Relaxed point defects in AgMg2InSe4 (Cm)

Each is one defect in a periodic cell, named by the atoms that it adds and removes. Nearby atoms may have rearranged, and its site needn't be the most stable one. Unless it was free, the lattice is the bulk crystal's, which may come from another functional.

One interstitial Co atom (Ag6CoIn6Mg12Se24, charge +3, atomic moments summing to 3.5 μB), loosely relaxed in r2SCAN+rVV10:
49
Lattice="4.3522 -6.3566 6.5498 4.3522 6.3566 6.5498 -11.0915 -6.3566 6.4917" pbc="T T T"
In -2.086 -2.104 3.293
Mg 1.375 0.005 3.571
Se -7.408 -4.293 4.453
Se 0.246 -2.107 4.502
Se -3.94 -2.115 5.083
Ag 4.237 -5.856 6.419
Ag -3.331 -4.228 6.416
Ag -3.287 -0.004 6.414
Ag 4.341 2.175 6.603
Mg -7.651 -4.494 6.985
Mg -0.027 -2.14 7.088
Mg -0.066 2.096 7.12
Mg -0.064 -6.334 7.172
Ag 4.542 -2.896 7.161
Se -9.035 -6.481 7.641
Se -1.162 -0.038 7.849
Se -1.219 -4.221 7.884
Se 2.302 -6.325 8.295
Se 2.303 -2.092 8.313
Se 2.271 2.132 8.295
Se -5.394 -4.253 8.406
In -5.359 -6.508 9.847
In 2.196 -4.214 9.868
In 2.252 0.037 9.87
Co -7.365 -3.805 10.016
In -5.252 -1.961 9.956
Mg -1.776 -8.528 10.264
Mg -1.869 -4.358 10.303
Mg -1.754 -0.056 10.277
Mg 5.87 2.145 10.275
Mg 5.76 -2.028 10.523
Se 4.547 -4.231 11.078
Se -2.987 -2.175 11.14
Se 4.563 0.099 11.135
Se -3.108 -6.495 11.16
Se -7.443 -5.922 11.241
Se -7.342 -10.181 11.423
Se 0.344 -4.278 11.643
Se -7.281 -1.996 11.66
Se 0.416 -0.011 11.669
Ag 1.018 -2.17 12.964
Mg -3.446 -2.261 13.71
Mg -3.361 -6.547 13.76
Se -4.545 -4.428 14.367
Se 3.164 -2.123 14.38
Se -4.283 -8.786 14.715
Se -0.989 -6.355 14.829
Se -1.048 -2.155 14.751
In -1.047 -4.227 16.371

One interstitial Co atom (Ag6CoIn6Mg12Se24, charge +1, atomic moments summing to 1.9 μB), loosely relaxed in r2SCAN+rVV10:
49
Lattice="4.3522 -6.3566 6.5498 4.3522 6.3566 6.5498 -11.0915 -6.3566 6.4917" pbc="T T T"
In -2.135 -2.122 3.364
Mg 1.455 -0.023 3.71
Se -7.445 -4.236 4.497
Se 0.246 -2.14 4.538
Se -3.962 -2.138 5.126
Ag -3.236 -4.259 6.456
Ag -3.295 -0.011 6.489
Ag 4.405 2.103 6.681
Mg 0.004 -6.359 7.139
Mg -7.727 -4.231 7.072
Mg 0 -2.107 7.139
Mg -0.009 2.123 7.115
Se -8.893 -6.347 7.798
Se -1.117 -4.234 7.885
Se -1.131 0.008 7.869
Se 2.332 -6.368 8.339
Se -5.389 -4.231 8.311
Se 2.33 -2.104 8.337
Se 2.305 2.119 8.343
In -5.369 -6.485 9.935
In 2.202 -4.234 9.891
In -5.374 -1.986 9.931
In 2.217 0.006 9.916
Co -6.883 -4.246 10.211
Mg -1.746 -8.499 10.301
Mg -1.784 -4.235 10.301
Mg 5.808 -2.094 10.26
Mg -1.746 0.025 10.302
Mg 5.925 2.121 10.324
Se -3.045 -6.376 11.095
Se 4.587 -4.236 11.062
Se -3.05 -2.096 11.095
Se 4.6 0.023 11.087
Se -7.343 -10.602 11.618
Se -7.416 -6.303 11.567
Se 0.375 -4.259 11.65
Se -7.413 -2.193 11.567
Se 0.39 -0.021 11.678
Ag -6.748 -8.46 13.008
Ag 1.06 -2.16 13.038
Ag -6.746 -0.034 13.005
Mg -3.348 -6.368 13.691
Mg -3.348 -2.096 13.69
Se -4.542 -8.473 14.348
Se -4.459 -4.232 14.397
Se 3.224 -2.118 14.418
Se -1.003 -2.14 14.85
Se -1.006 -6.329 14.851
In -1.12 -4.233 16.451

One interstitial Co atom (Ag6CoIn6Mg12Se24, charge -1, atomic moments summing to 1.9 μB), loosely relaxed in r2SCAN+rVV10:
49
Lattice="4.3522 -6.3566 6.5498 4.3522 6.3566 6.5498 -11.0915 -6.3566 6.4917" pbc="T T T"
In -2.121 -2.135 3.312
Mg 1.367 0 3.661
Se -7.458 -4.249 4.451
Se 0.242 -2.172 4.518
Se -3.866 -2.193 5.13
Se 3.383 0.198 5.113
Ag -3.381 -0.06 6.567
Ag -3.319 -4.257 6.683
Mg -7.911 -4.23 6.996
Mg -0.015 -6.372 7.132
Mg -0.01 -2.106 7.126
Mg 0.004 2.112 7.072
Se -9.025 -6.39 7.734
Se -1.131 0.01 7.881
Se -5.629 -4.22 8.041
Se -1.09 -4.237 7.963
Se 2.335 -6.362 8.291
Se 2.345 -2.107 8.274
Se 2.335 2.123 8.283
In 2.159 -4.224 9.838
In 2.241 0.016 9.851
In -5.291 -2.19 9.98
In -5.25 -6.291 10.074
Mg 5.767 -2.127 10.222
Mg -1.679 -8.543 10.349
Co -6.752 -4.268 10.258
Mg -1.696 0.034 10.349
Mg 5.992 2.115 10.328
Mg -1.681 -4.247 10.43
Se 4.499 -4.229 11.022
Se 4.607 0.034 11.071
Se -2.798 -6.423 11.21
Se -2.88 -2.09 11.184
Se -7.299 -10.578 11.633
Se -7.596 -2.293 11.583
Se 0.489 -4.241 11.729
Se 0.484 0.042 11.666
Ag -6.768 -8.247 12.764
Ag -6.779 -0.172 12.797
Ag -6.595 -4.242 13.12
Ag 0.959 -2.076 13.139
Mg -3.275 -6.428 13.744
Mg -3.275 -2.06 13.748
Se -4.687 -8.441 14.284
Se -4.401 -4.245 14.395
Se 3.226 -2.14 14.428
Se -1.003 -6.405 14.961
Se -1.007 -2.049 14.984
In -1.128 -4.234 16.376

One interstitial Co atom (Ag6CoIn6Mg12Se24, atomic moments summing to 1.1 μB), loosely relaxed in r2SCAN+rVV10:
49
Lattice="4.3522 -6.3566 6.5498 4.3522 6.3566 6.5498 -11.0915 -6.3566 6.4917" pbc="T T T"
In -2.118 -2.127 3.346
Mg 1.402 0.026 3.643
Se -7.446 -4.238 4.52
Se 0.258 -2.131 4.53
Se -3.909 -2.158 5.134
Ag -3.242 -4.259 6.563
Ag -3.356 -0.033 6.565
Mg -0.001 -6.379 7.132
Mg -7.874 -4.232 7.097
Mg -0.001 -2.085 7.131
Mg 0.035 2.123 7.097
Se -9.032 -6.392 7.708
Se -1.074 -4.232 7.926
Se -1.128 0.031 7.882
Se -5.525 -4.232 8.14
Se 2.333 -6.374 8.311
Se 2.331 -2.097 8.311
Se 2.361 2.12 8.323
In 2.143 -4.234 9.853
In 2.236 0.013 9.897
In -5.307 -6.367 10.038
In -5.309 -2.12 10.032
Co -6.664 -4.249 10.161
Mg 5.755 -2.138 10.193
Mg -1.712 -8.528 10.331
Mg -1.713 0.052 10.331
Mg 5.94 2.123 10.322
Mg -1.731 -4.238 10.363
Se 4.502 -4.234 11.037
Se 4.611 0.018 11.081
Se -2.934 -6.398 11.154
Se -2.939 -2.079 11.152
Se -7.556 -6.15 11.522
Se -7.549 -2.338 11.517
Se -7.355 -10.602 11.648
Se 0.414 -4.255 11.708
Se 0.443 0.004 11.684
Ag -6.828 -8.302 12.802
Ag -6.821 -0.19 12.806
Ag -6.559 -4.246 13.115
Ag 1.002 -2.127 13.113
Mg -3.29 -6.412 13.739
Mg -3.287 -2.058 13.738
Se -4.686 -8.432 14.257
Se -4.382 -4.233 14.408
Se 3.228 -2.14 14.432
Se -1.002 -6.397 14.981
Se -0.997 -2.083 14.979
In -1.121 -4.241 16.486

One interstitial Co atom (Ag6CoIn6Mg12Se24, charge +2, atomic moments summing to 2.7 μB), loosely relaxed in r2SCAN+rVV10:
49
Lattice="4.3522 -6.3566 6.5498 4.3522 6.3566 6.5498 -11.0915 -6.3566 6.4917" pbc="T T T"
In -2.127 -2.091 3.329
Mg 1.386 0.016 3.59
Se -7.395 -4.289 4.433
Se 0.243 -2.089 4.507
Se -3.939 -2.163 5.097
Ag 4.263 -5.847 6.46
Ag -3.332 -4.273 6.499
Ag -3.238 -0.072 6.466
Ag 4.367 2.197 6.616
Mg -7.619 -4.472 6.965
Mg -0.019 -2.127 7.104
Mg -0.024 2.117 7.13
Mg -0.028 -6.314 7.182
Ag 4.513 -2.856 7.171
Se -8.989 -6.462 7.66
Se -1.18 -4.213 7.903
Se -1.104 -0.012 7.869
Se 2.336 -6.313 8.316
Se 2.308 -2.078 8.348
Se 2.313 2.149 8.308
Se -5.403 -4.23 8.437
In -5.339 -6.495 9.86
In 2.17 -4.205 9.913
In 2.214 0.065 9.907
Co -7.394 -3.85 10.031
In -5.25 -1.948 9.962
Mg -1.712 -8.528 10.277
Mg -1.787 -4.351 10.328
Mg -1.693 -0.053 10.293
Mg 5.872 2.168 10.283
Mg 5.762 -2.007 10.497
Se 4.575 -4.212 11.08
Se -2.978 -2.172 11.126
Se 4.576 0.114 11.132
Se -3.081 -6.49 11.153
Se -7.426 -5.957 11.284
Se -7.315 -10.205 11.422
Se -7.266 -1.999 11.646
Se 0.364 -4.319 11.673
Se 0.417 -0.043 11.686
Ag 1.085 -2.208 13
Mg -3.337 -6.534 13.746
Mg -3.405 -2.243 13.696
Se -4.507 -4.405 14.374
Se 3.23 -2.105 14.397
Se -4.276 -8.775 14.689
Se -1.012 -2.135 14.749
Se -0.971 -6.357 14.818
In -1.031 -4.222 16.347
